Relaxed crystal structures

Cs2MgHfO4 (I-4), relaxed in r2SCAN:
{"group": "I-4", "cell": {"a": 6.117, "c": 8.672}, "sites": [["Hf", "2a", 0, 0, 0], ["Mg", "2c", 0, 0.5, 0.25], ["Cs", "2b", 0, 0, 0.5], ["Cs", "2d", 0, 0.5, 0.75], ["O", "8g", 0.0915, 0.2474, 0.1263]]}

Rb2Hf2O5 (C2/m), relaxed in r2SCAN:
{"group": "C2/m", "cell": {"a": 12.257, "b": 3.959, "c": 7.154, "beta": 98.78}, "sites": [["Rb", "4i", 0.3954, 0, 0.1327], ["Hf", "4i", 0.146, 0, 0.4084], ["O", "4i", 0.1264, 0, 0.1448], ["O", "4i", 0.3198, 0, 0.5101], ["O", "2c", 0, 0, 0.5]]}

HfRe2O9 (P-4m2), relaxed in r2SCAN:
{"group": "P-4m2", "cell": {"a": 7.201, "c": 4.031}, "sites": [["Hf", "1a", 0, 0, 0], ["Re", "2g", 0, 0.5, 0.2519], ["O", "1d", 0, 0, 0.5], ["O", "4j", 0.2946, 0, -0.0118], ["O", "4k", 0.1906, 0.5, 0.4974]]}

RbNaHfO3 (Cmcm), relaxed in r2SCAN:
{"group": "Cmcm", "cell": {"a": 6.006, "b": 11.407, "c": 5.809}, "sites": [["Rb", "4c", 0, 0.7309, 0.25], ["Na", "4c", 0, 0.425, 0.25], ["Hf", "4c", 0, 0.0557, 0.25], ["O", "8e", 0.2218, 0, 0], ["O", "4c", 0, 0.2226, 0.25]]}
